Relaxed structures from a DFT study of P substituting for Si at the Σ3 (112)[1-10] symmetric tilt grain boundary in fluorite CoSi2

They can include metastable forms and reference structures, such as a clean host or a free molecule. Learned potentials proposed many of the starting structures, and made any amorphous part.

A periodic cell (Co66PSi131), relaxed in r2SCAN with the first 27 atoms held:
198
Lattice="11.276 0 0 0 9.2068 0 0 0 24.1439" pbc="T T T"
Si 0.94 2.665 0.966
Si 4.698 2.665 0.966
Si 8.457 2.665 0.966
Co 0.94 4.941 1.145
Co 4.698 4.941 1.145
Co 8.457 4.941 1.145
Si 0.94 7.253 1.174
Si 4.698 7.253 1.174
Si 8.457 7.253 1.174
Si 0.94 2.049 22.768
Si 4.698 2.049 22.768
Si 8.457 2.049 22.768
Si 0.94 6.707 22.861
Si 4.698 6.707 22.861
Si 8.457 6.707 22.861
Co 0.94 4.336 22.952
Co 4.698 4.336 22.952
Co 8.457 4.336 22.952
Si 2.819 5.311 23.992
Si 6.578 5.311 23.992
Si 10.336 5.311 23.992
Co 2.819 7.699 24.004
Co 6.578 7.699 24.004
Co 10.336 7.699 24.004
Si 2.819 0.884 24.141
Si 6.578 0.884 24.141
Si 10.336 0.884 24.141
Co 2.819 1.848 2
Co 6.578 1.849 2.001
Co 10.336 1.849 2.001
Si 2.818 8.719 2.094
Si 6.578 8.719 2.094
Si 10.334 8.719 2.094
Si 2.819 4.171 2.206
Si 6.578 4.172 2.208
Si 10.337 4.172 2.208
Si 0.938 1.125 3.191
Si 4.698 1.125 3.191
Si 8.456 1.125 3.192
Co 0.937 8.047 3.247
Co 4.698 8.046 3.247
Si 0.939 5.709 3.267
Si 4.698 5.709 3.268
Si 8.456 5.71 3.268
Co 8.456 8.047 3.251
Si 2.819 2.613 4.252
Si 6.578 2.614 4.254
Si 10.335 2.614 4.254
Co 2.819 4.927 4.344
Co 6.578 4.93 4.347
Co 10.335 4.93 4.347
Si 2.817 7.238 4.341
Si 6.576 7.241 4.35
Si 10.335 7.241 4.35
Co 0.939 1.867 5.356
Co 4.699 1.867 5.356
Co 8.457 1.865 5.358
Si 0.939 4.167 5.418
Si 4.699 4.167 5.418
Si 8.457 4.164 5.42
Si 0.938 8.769 5.417
Si 4.699 8.769 5.417
Si 8.457 8.764 5.427
Si 2.818 1.1 6.446
Si 6.577 1.095 6.449
Si 10.336 1.095 6.448
Si 2.817 5.695 6.505
Si 6.578 5.696 6.511
Si 10.332 5.696 6.511
Co 2.818 7.999 6.508
Co 6.57 7.998 6.526
Co 10.342 7.998 6.527
Si 0.936 2.627 7.537
Si 4.695 2.627 7.537
Si 8.453 2.621 7.542
Co 0.936 4.934 7.6
Co 4.699 4.934 7.599
Co 8.456 4.931 7.602
Si 0.945 7.226 7.6
Si 4.689 7.226 7.6
Si 8.455 7.229 7.603
Co 6.567 1.843 8.63
Co 10.341 1.843 8.63
Co 2.816 1.863 8.63
Si 2.815 8.777 8.624
Si 6.58 4.142 8.666
Si 10.331 4.142 8.666
Si 2.818 4.156 8.661
Si 6.555 8.745 8.669
Si 10.351 8.745 8.669
Si 0.943 1.073 9.681
Si 4.689 1.073 9.682
Si 8.454 1.082 9.664
Si 0.918 5.598 9.752
Si 4.713 5.597 9.751
Si 8.454 5.615 9.759
Co 0.993 7.975 9.849
Co 4.636 7.973 9.849
Co 8.452 8.004 9.827
P 2.814 7.132 10.731
Si 6.566 7.147 10.696
Si 10.339 7.147 10.696
Si 2.816 2.508 10.793
Si 6.573 2.488 10.793
Si 10.335 2.489 10.793
Co 2.815 4.889 10.86
Co 6.579 4.859 10.876
Co 10.328 4.859 10.876
Co 8.455 1.52 11.948
Si 0.941 3.92 11.924
Si 4.691 3.92 11.924
Si 8.454 3.894 11.929
Co 0.937 1.542 11.957
Co 4.694 1.542 11.958
Si 8.453 8.339 12.056
Si 0.871 8.385 12.06
Si 4.761 8.386 12.059
Si 2.815 6.591 13.036
Si 6.576 6.569 13.046
Si 10.329 6.568 13.046
Co 2.818 4.32 13.22
Co 6.575 4.293 13.224
Co 10.335 4.293 13.224
Si 2.815 1.996 13.259
Si 6.58 1.98 13.257
Si 10.327 1.98 13.257
Co 0.944 7.393 14.051
Co 4.686 7.394 14.051
Co 8.453 7.376 14.072
Si 0.939 0.52 14.175
Si 4.692 0.52 14.175
Si 8.454 0.503 14.165
Si 8.455 5.05 14.285
Si 0.935 5.062 14.281
Si 4.699 5.062 14.281
Co 2.816 1.186 15.328
Co 6.576 1.177 15.325
Co 10.331 1.176 15.325
Si 2.817 3.523 15.339
Si 6.575 3.513 15.344
Si 10.333 3.513 15.344
Si 2.816 8.109 15.264
Si 6.573 8.099 15.264
Si 10.334 8.099 15.264
Si 0.938 6.609 16.316
Si 4.694 6.609 16.316
Si 8.454 6.601 16.324
Si 0.935 1.982 16.427
Si 4.697 1.982 16.427
Si 8.454 1.976 16.427
Co 0.937 4.293 16.419
Co 4.697 4.293 16.419
Co 8.454 4.287 16.423
Co 2.817 7.345 17.422
Co 6.574 7.342 17.423
Co 10.335 7.342 17.423
Si 2.817 0.443 17.492
Si 6.576 0.439 17.491
Si 10.334 0.44 17.491
Si 2.817 5.043 17.496
Si 6.576 5.041 17.498
Si 10.334 5.041 17.498
Si 0.938 8.109 18.517
Si 4.696 8.109 18.517
Si 8.455 8.106 18.517
Co 0.936 1.204 18.593
Co 4.697 1.204 18.593
Co 8.455 1.202 18.594
Si 0.939 3.507 18.58
Si 4.697 3.507 18.58
Si 8.456 3.503 18.583
Si 2.819 6.564 19.599
Si 6.577 6.563 19.6
Si 10.336 6.563 19.6
Si 2.817 1.966 19.682
Si 6.576 1.965 19.684
Si 10.334 1.965 19.684
Co 2.818 4.258 19.674
Co 6.576 4.256 19.676
Co 10.335 4.256 19.675
Si 0.94 0.434 20.727
Si 4.699 0.434 20.727
Si 8.457 0.433 20.729
Si 0.939 5.041 20.74
Si 4.697 5.041 20.74
Si 8.456 5.04 20.741
Co 0.941 7.333 20.686
Co 4.699 7.333 20.686
Co 8.458 7.332 20.686
Si 2.821 8.105 21.718
Si 6.579 8.104 21.718
Si 10.338 8.104 21.718
Si 2.82 3.575 21.834
Si 6.578 3.574 21.835
Si 10.337 3.574 21.835
Co 2.819 1.177 21.909
Co 6.578 1.176 21.91
Co 10.337 1.176 21.91

A periodic cell (Co66PSi131), relaxed in r2SCAN with the first 27 atoms held:
198
Lattice="11.276 0 0 0 9.2068 0 0 0 24.1439" pbc="T T T"
Si 0.94 2.665 0.966
Si 4.698 2.665 0.966
Si 8.457 2.665 0.966
Co 0.94 4.941 1.145
Co 4.698 4.941 1.145
Co 8.457 4.941 1.145
Si 0.94 7.253 1.174
Si 4.698 7.253 1.174
Si 8.457 7.253 1.174
Si 0.94 2.049 22.768
Si 4.698 2.049 22.768
Si 8.457 2.049 22.768
Si 0.94 6.707 22.861
Si 4.698 6.707 22.861
Si 8.457 6.707 22.861
Co 0.94 4.336 22.952
Co 4.698 4.336 22.952
Co 8.457 4.336 22.952
Si 2.819 5.311 23.992
Si 6.578 5.311 23.992
Si 10.336 5.311 23.992
Co 2.819 7.699 24.004
Co 6.578 7.699 24.004
Co 10.336 7.699 24.004
Si 2.819 0.884 24.141
Si 6.578 0.884 24.141
Si 10.336 0.884 24.141
Co 2.819 1.849 2
Co 6.578 1.85 2
Co 10.336 1.85 2
Si 2.818 8.72 2.093
Si 6.577 8.72 2.094
Si 10.335 8.72 2.094
Si 2.819 4.173 2.208
Si 6.578 4.174 2.208
Si 10.337 4.174 2.208
Si 0.938 1.126 3.19
Si 4.698 1.126 3.19
Si 8.456 1.127 3.191
Co 0.938 8.048 3.247
Co 4.697 8.048 3.247
Co 8.455 8.048 3.249
Si 0.939 5.711 3.268
Si 4.697 5.711 3.268
Si 8.456 5.711 3.269
Si 2.819 2.615 4.252
Si 6.577 2.616 4.253
Si 10.336 2.616 4.253
Co 2.819 4.93 4.347
Co 6.577 4.932 4.348
Co 10.336 4.932 4.349
Si 2.817 7.241 4.345
Si 6.575 7.243 4.348
Si 10.335 7.243 4.348
Co 0.939 1.869 5.353
Co 4.698 1.869 5.353
Co 8.457 1.869 5.355
Si 0.94 4.17 5.42
Si 4.698 4.169 5.42
Si 8.457 4.171 5.422
Si 0.94 8.77 5.419
Si 4.697 8.77 5.419
Si 8.456 8.77 5.422
Si 2.818 1.095 6.443
Si 6.577 1.1 6.445
Si 10.336 1.1 6.445
Si 2.817 5.699 6.51
Si 6.576 5.702 6.513
Si 10.334 5.702 6.513
Co 2.818 7.999 6.515
Co 6.573 8.003 6.521
Co 10.338 8.003 6.521
Si 0.939 2.631 7.534
Si 4.692 2.631 7.534
Si 8.454 2.635 7.535
Co 0.938 4.939 7.602
Co 4.697 4.938 7.602
Co 8.456 4.942 7.605
Si 0.941 7.232 7.609
Si 4.694 7.231 7.609
Si 8.455 7.237 7.603
Co 2.816 1.844 8.618
Co 6.571 1.858 8.621
Co 10.337 1.858 8.621
Si 2.817 4.143 8.653
Si 6.575 4.155 8.67
Si 10.336 4.155 8.67
Si 2.815 8.748 8.659
Si 6.566 8.757 8.66
Si 10.34 8.757 8.66
Si 0.936 1.08 9.665
Si 4.697 1.08 9.666
Si 8.454 1.093 9.652
Si 0.941 5.613 9.768
Si 4.69 5.613 9.768
Si 8.453 5.618 9.763
Co 0.95 7.995 9.847
Co 4.678 7.995 9.847
Co 8.452 8.017 9.827
Si 2.815 7.132 10.743
Si 6.58 7.143 10.69
Si 10.325 7.142 10.691
Si 2.816 2.476 10.776
Si 6.571 2.494 10.789
Si 10.338 2.494 10.789
Co 2.814 4.819 10.848
Co 6.575 4.862 10.88
Co 10.33 4.862 10.88
Co 0.93 1.538 11.95
Co 4.703 1.539 11.95
Co 8.455 1.508 11.936
Si 0.962 3.898 11.933
Si 4.669 3.899 11.932
Si 8.454 3.888 11.924
Si 0.841 8.398 12.04
Si 4.791 8.398 12.04
Si 8.454 8.327 12.059
P 2.814 6.614 13.048
Si 6.569 6.561 13.04
Si 10.335 6.561 13.041
Si 2.816 2.058 13.249
Co 6.572 4.278 13.217
Co 10.336 4.278 13.218
Si 6.584 1.967 13.25
Si 10.324 1.968 13.251
Co 2.816 4.42 13.258
Co 0.973 7.381 14.035
Co 4.655 7.381 14.035
Co 8.452 7.36 14.071
Si 0.951 0.521 14.157
Si 4.681 0.521 14.157
Si 8.454 0.489 14.164
Si 0.9 5.048 14.303
Si 4.733 5.048 14.303
Si 8.454 5.036 14.28
Si 6.562 8.085 15.25
Co 2.816 1.204 15.314
Co 6.571 1.161 15.316
Co 10.336 1.161 15.316
Si 2.816 3.536 15.346
Si 6.577 3.498 15.343
Si 10.331 3.498 15.343
Si 2.815 8.128 15.283
Si 10.344 8.085 15.25
Si 0.943 6.602 16.318
Si 4.689 6.602 16.317
Si 8.454 6.592 16.321
Si 0.932 1.976 16.424
Si 4.7 1.976 16.424
Si 8.454 1.962 16.419
Co 0.931 4.285 16.428
Co 4.702 4.285 16.427
Co 8.454 4.275 16.419
Co 2.816 7.346 17.423
Co 6.569 7.336 17.414
Co 10.339 7.336 17.414
Si 2.817 0.447 17.483
Si 6.577 0.433 17.487
Si 10.334 0.433 17.487
Si 2.817 5.04 17.502
Si 6.581 5.035 17.499
Si 10.328 5.035 17.499
Si 0.937 8.107 18.517
Si 4.696 8.107 18.517
Si 8.454 8.099 18.51
Co 0.935 1.201 18.591
Co 4.697 1.201 18.59
Co 8.454 1.196 18.591
Si 0.938 3.502 18.585
Si 4.697 3.503 18.585
Si 8.456 3.497 18.581
Si 2.819 6.561 19.6
Si 6.577 6.561 19.596
Si 10.337 6.561 19.596
Si 2.817 1.962 19.682
Si 6.576 1.962 19.682
Si 10.333 1.961 19.682
Co 2.818 4.254 19.678
Co 6.578 4.254 19.676
Co 10.333 4.253 19.676
Si 0.94 0.432 20.727
Si 4.699 0.432 20.727
Si 8.458 0.431 20.727
Si 0.938 5.038 20.741
Si 4.698 5.039 20.741
Si 8.456 5.038 20.741
Co 0.94 7.33 20.686
Co 4.7 7.33 20.685
Co 8.458 7.33 20.683
Si 2.821 8.103 21.717
Si 6.58 8.102 21.717
Si 10.337 8.102 21.717
Si 2.819 3.573 21.835
Si 6.578 3.573 21.835
Si 10.337 3.573 21.835
Co 2.819 1.175 21.91
Co 6.578 1.175 21.91
Co 10.337 1.175 21.91

A periodic cell (Co66PSi131), relaxed in r2SCAN with the first 27 atoms held:
198
Lattice="11.276 0 0 0 9.2068 0 0 0 24.1439" pbc="T T T"
Si 0.94 2.665 0.966
Si 4.698 2.665 0.966
Si 8.457 2.665 0.966
Co 0.94 4.941 1.145
Co 4.698 4.941 1.145
Co 8.457 4.941 1.145
Si 0.94 7.253 1.174
Si 4.698 7.253 1.174
Si 8.457 7.253 1.174
Si 0.94 2.049 22.768
Si 4.698 2.049 22.768
Si 8.457 2.049 22.768
Si 0.94 6.707 22.861
Si 4.698 6.707 22.861
Si 8.457 6.707 22.861
Co 0.94 4.336 22.952
Co 4.698 4.336 22.952
Co 8.457 4.336 22.952
Si 2.819 5.311 23.992
Si 6.578 5.311 23.992
Si 10.336 5.311 23.992
Co 2.819 7.699 24.004
Co 6.578 7.699 24.004
Co 10.336 7.699 24.004
Si 2.819 0.884 24.141
Si 6.578 0.884 24.141
Si 10.336 0.884 24.141
Co 2.819 1.851 2
Co 6.577 1.851 1.999
Co 10.336 1.851 2
Si 2.817 8.722 2.094
Si 6.577 8.721 2.095
Si 10.336 8.721 2.094
Si 2.819 4.177 2.208
Si 6.578 4.176 2.208
Si 10.337 4.177 2.208
Si 0.939 1.131 3.189
Si 4.698 1.129 3.189
Si 8.456 1.129 3.189
Co 0.938 8.052 3.249
Co 4.696 8.051 3.25
Co 8.457 8.05 3.249
Si 0.939 5.716 3.268
Si 4.697 5.715 3.268
Si 8.456 5.715 3.268
Si 6.577 2.622 4.249
Si 2.819 2.624 4.25
Si 10.335 2.624 4.25
Co 2.818 4.939 4.348
Co 6.577 4.937 4.347
Co 10.336 4.939 4.347
Si 6.576 7.248 4.349
Si 2.816 7.251 4.354
Si 10.336 7.251 4.354
Co 4.699 1.876 5.35
Co 8.455 1.876 5.35
Co 0.94 1.881 5.35
Si 0.939 4.186 5.424
Si 4.698 4.179 5.422
Si 8.457 4.179 5.421
Si 0.939 8.78 5.419
Si 4.694 8.776 5.422
Si 8.459 8.776 5.422
Si 2.82 1.11 6.436
Si 6.577 1.106 6.442
Si 10.334 1.11 6.436
Si 2.817 5.712 6.51
Si 6.575 5.709 6.511
Si 10.334 5.712 6.51
Co 2.812 8.013 6.531
Co 6.576 8.011 6.521
Co 10.341 8.013 6.531
Si 4.698 2.646 7.528
Si 8.449 2.646 7.528
Si 0.936 2.661 7.518
Co 0.938 4.966 7.611
Co 4.696 4.952 7.605
Co 8.456 4.952 7.605
Si 4.697 7.244 7.608
Si 8.454 7.244 7.609
Si 0.938 7.256 7.634
Co 2.818 1.875 8.604
Co 6.574 1.869 8.617
Co 10.331 1.875 8.604
Si 2.817 4.168 8.667
Si 6.576 4.164 8.667
Si 10.335 4.168 8.666
Si 2.814 8.77 8.668
Si 6.573 8.767 8.661
Si 10.332 8.769 8.667
Si 0.937 1.12 9.592
Si 4.696 1.097 9.648
Si 8.453 1.097 9.646
Si 0.935 5.636 9.771
Si 4.689 5.62 9.769
Si 8.458 5.62 9.769
Co 4.688 8.019 9.839
Co 8.457 8.019 9.84
Co 0.933 8.051 9.909
Si 2.827 7.14 10.719
Si 6.573 7.148 10.698
Si 10.319 7.139 10.718
Si 2.818 2.484 10.781
Si 6.574 2.489 10.79
Si 10.332 2.483 10.781
Co 2.795 4.853 10.887
Co 6.574 4.859 10.879
Co 10.35 4.852 10.887
Co 0.936 1.383 11.904
Co 4.684 1.516 11.935
Co 8.466 1.511 11.934
Si 4.696 3.894 11.918
Si 8.451 3.891 11.919
Si 0.936 3.809 11.963
P 0.941 8.347 12.085
Si 4.699 8.328 12.067
Si 8.449 8.325 12.068
Si 6.573 6.542 13.043
Si 2.845 6.499 13.052
Si 10.301 6.499 13.051
Si 2.793 1.944 13.238
Si 10.354 1.943 13.238
Si 6.575 1.954 13.244
Co 2.822 4.244 13.229
Co 10.328 4.243 13.229
Co 6.575 4.268 13.224
Co 0.935 7.364 14.003
Co 4.696 7.359 14.075
Co 8.45 7.357 14.076
Si 0.936 0.48 14.2
Si 4.695 0.487 14.164
Si 8.453 0.486 14.164
Si 0.936 5.023 14.269
Si 4.699 5.026 14.285
Si 8.45 5.025 14.285
Co 2.812 1.147 15.315
Co 10.335 1.147 15.315
Co 6.574 1.153 15.317
Si 2.818 3.482 15.346
Si 6.574 3.486 15.343
Si 10.331 3.482 15.346
Si 2.815 8.069 15.253
Si 6.574 8.076 15.267
Si 10.333 8.068 15.252
Si 0.936 6.583 16.3
Si 4.696 6.577 16.326
Si 8.452 6.577 16.326
Si 0.936 1.959 16.423
Si 4.694 1.952 16.419
Si 8.454 1.951 16.419
Co 0.936 4.272 16.41
Co 4.695 4.263 16.423
Co 8.454 4.262 16.423
Co 2.809 7.324 17.411
Co 6.575 7.321 17.427
Co 10.34 7.325 17.411
Si 2.817 0.422 17.488
Si 6.576 0.42 17.487
Si 10.335 0.422 17.488
Si 2.815 5.022 17.494
Si 6.575 5.02 17.498
Si 10.334 5.022 17.494
Si 0.937 8.094 18.514
Si 4.691 8.089 18.512
Si 8.458 8.089 18.512
Co 0.937 1.19 18.59
Co 4.694 1.185 18.59
Co 8.456 1.185 18.59
Si 0.938 3.494 18.576
Si 4.697 3.487 18.584
Si 8.455 3.487 18.584
Si 6.578 6.548 19.603
Si 2.817 6.552 19.595
Si 10.337 6.552 19.595
Si 2.816 1.953 19.681
Si 6.575 1.95 19.68
Si 10.334 1.953 19.681
Co 2.817 4.245 19.673
Co 6.576 4.242 19.677
Co 10.335 4.245 19.673
Si 0.94 0.426 20.727
Si 4.699 0.425 20.728
Si 8.458 0.425 20.728
Si 0.938 5.032 20.737
Si 4.696 5.031 20.738
Si 8.456 5.031 20.738
Co 0.941 7.324 20.684
Co 4.698 7.323 20.684
Co 8.459 7.323 20.684
Si 2.82 8.098 21.715
Si 6.579 8.097 21.715
Si 10.338 8.098 21.716
Si 2.819 3.57 21.835
Si 6.578 3.569 21.837
Si 10.337 3.57 21.835
Co 2.82 1.171 21.91
Co 6.578 1.171 21.91
Co 10.336 1.172 21.91

A periodic cell (Co66PSi131), relaxed in r2SCAN with the first 27 atoms held:
198
Lattice="11.276 0 0 0 9.2068 0 0 0 24.1439" pbc="T T T"
Si 0.94 2.665 0.966
Si 4.698 2.665 0.966
Si 8.457 2.665 0.966
Co 0.94 4.941 1.145
Co 4.698 4.941 1.145
Co 8.457 4.941 1.145
Si 0.94 7.253 1.174
Si 4.698 7.253 1.174
Si 8.457 7.253 1.174
Si 0.94 2.049 22.768
Si 4.698 2.049 22.768
Si 8.457 2.049 22.768
Si 0.94 6.707 22.861
Si 4.698 6.707 22.861
Si 8.457 6.707 22.861
Co 0.94 4.336 22.952
Co 4.698 4.336 22.952
Co 8.457 4.336 22.952
Si 2.819 5.311 23.992
Si 6.578 5.311 23.992
Si 10.336 5.311 23.992
Co 2.819 7.699 24.004
Co 6.578 7.699 24.004
Co 10.336 7.699 24.004
Si 2.819 0.884 24.141
Si 6.578 0.884 24.141
Si 10.336 0.884 24.141
Co 2.819 1.849 2
Co 6.578 1.85 2
Co 10.336 1.849 2
Si 2.818 8.72 2.093
Si 6.577 8.72 2.093
Si 10.335 8.72 2.093
Si 2.82 4.172 2.206
Si 6.578 4.174 2.21
Si 10.336 4.172 2.206
Si 0.938 1.124 3.187
Si 4.697 1.126 3.19
Si 8.456 1.126 3.19
Co 0.938 8.046 3.246
Co 4.698 8.047 3.246
Co 8.454 8.047 3.246
Si 0.939 5.71 3.268
Si 4.7 5.71 3.268
Si 8.454 5.71 3.268
Si 2.819 2.615 4.252
Si 6.577 2.616 4.253
Si 10.335 2.615 4.252
Co 2.821 4.93 4.345
Co 10.334 4.93 4.345
Si 2.819 7.24 4.341
Si 6.576 7.241 4.347
Si 10.333 7.24 4.341
Co 6.577 4.931 4.353
Co 0.939 1.865 5.348
Co 4.698 1.869 5.353
Co 8.457 1.869 5.353
Si 0.939 4.164 5.411
Si 4.698 4.17 5.426
Si 8.457 4.17 5.426
Si 0.939 8.77 5.417
Si 4.7 8.77 5.418
Si 8.454 8.77 5.418
Si 2.817 1.097 6.445
Si 6.577 1.096 6.442
Si 10.336 1.097 6.445
Si 2.82 5.699 6.507
Si 6.576 5.695 6.521
Si 10.332 5.699 6.507
Co 2.821 8 6.51
Co 6.576 7.999 6.517
Co 10.332 8 6.51
Si 0.936 2.623 7.532
Si 4.692 2.629 7.534
Si 8.456 2.629 7.534
Co 0.938 4.933 7.584
Co 4.69 4.934 7.614
Co 8.462 4.934 7.614
Si 0.938 7.233 7.585
Si 4.696 7.229 7.603
Si 8.456 7.229 7.604
Co 2.812 1.852 8.623
Co 6.575 1.857 8.615
Co 10.337 1.853 8.623
Si 2.807 4.149 8.67
Si 10.345 4.15 8.67
Si 6.576 4.154 8.674
Si 2.813 8.756 8.651
Si 6.574 8.752 8.657
Si 10.334 8.756 8.651
Si 0.937 1.081 9.7
Si 4.7 1.078 9.655
Si 8.449 1.078 9.655
Si 0.936 5.646 9.719
Si 4.682 5.609 9.777
Si 8.466 5.609 9.777
Co 0.935 8.001 9.803
Co 4.69 7.999 9.827
Co 8.455 7.999 9.827
Si 6.573 7.139 10.693
Si 2.805 7.154 10.703
Si 10.341 7.154 10.703
Si 2.843 2.472 10.776
Si 6.575 2.494 10.785
Si 10.306 2.473 10.776
Co 2.773 4.85 10.887
Co 6.573 4.856 10.884
Co 10.373 4.851 10.887
Co 4.716 1.512 11.942
Co 8.434 1.513 11.942
P 0.935 3.932 11.921
Si 4.677 3.896 11.94
Si 8.472 3.897 11.94
Co 0.936 1.671 11.97
Si 0.936 8.424 12.021
Si 4.701 8.334 12.056
Si 8.446 8.335 12.056
Si 6.573 6.561 13.042
Si 2.815 6.592 13.051
Si 10.331 6.593 13.051
Co 2.764 4.309 13.224
Co 6.575 4.286 13.223
Co 10.386 4.311 13.225
Si 2.861 1.988 13.258
Si 6.574 1.977 13.258
Si 10.287 1.989 13.259
Co 0.935 7.422 14.051
Co 4.696 7.374 14.073
Co 8.45 7.374 14.073
Si 0.936 0.546 14.155
Si 4.701 0.498 14.166
Si 8.447 0.498 14.166
Si 4.681 5.046 14.275
Si 8.469 5.047 14.275
Si 0.937 5.1 14.322
Co 2.821 1.182 15.321
Co 6.574 1.172 15.326
Co 10.327 1.182 15.321
Si 2.808 3.52 15.344
Si 6.575 3.511 15.343
Si 10.341 3.52 15.344
Si 2.819 8.107 15.266
Si 6.574 8.092 15.269
Si 10.329 8.107 15.266
Si 0.937 6.622 16.327
Si 4.696 6.598 16.323
Si 8.453 6.599 16.323
Si 0.936 1.984 16.424
Si 4.698 1.975 16.426
Si 8.45 1.975 16.426
Co 0.937 4.301 16.436
Co 4.692 4.284 16.416
Co 8.457 4.285 16.417
Co 2.818 7.346 17.425
Co 6.575 7.338 17.428
Co 10.332 7.347 17.425
Si 2.818 0.444 17.489
Si 6.576 0.436 17.493
Si 10.334 0.444 17.489
Si 2.821 5.045 17.503
Si 6.575 5.037 17.494
Si 10.329 5.045 17.503
Si 0.937 8.111 18.52
Si 4.697 8.108 18.519
Si 8.454 8.108 18.519
Co 0.937 1.205 18.591
Co 4.696 1.203 18.594
Co 8.454 1.203 18.594
Si 0.938 3.505 18.586
Si 4.697 3.505 18.58
Si 8.456 3.505 18.579
Si 2.82 6.564 19.602
Si 6.577 6.561 19.602
Si 10.335 6.564 19.602
Si 2.817 1.966 19.683
Si 6.575 1.964 19.684
Si 10.333 1.966 19.683
Co 2.819 4.257 19.677
Co 6.576 4.255 19.674
Co 10.334 4.257 19.677
Si 0.941 0.434 20.727
Si 4.699 0.433 20.728
Si 8.458 0.433 20.728
Si 0.938 5.041 20.741
Si 4.698 5.04 20.741
Si 8.455 5.04 20.741
Co 0.941 7.333 20.687
Co 4.7 7.332 20.688
Co 8.457 7.332 20.688
Si 2.821 8.104 21.719
Si 6.579 8.104 21.719
Si 10.338 8.104 21.719
Si 2.82 3.574 21.835
Si 6.578 3.574 21.834
Si 10.337 3.574 21.836
Co 2.819 1.177 21.909
Co 6.578 1.176 21.91
Co 10.337 1.177 21.91
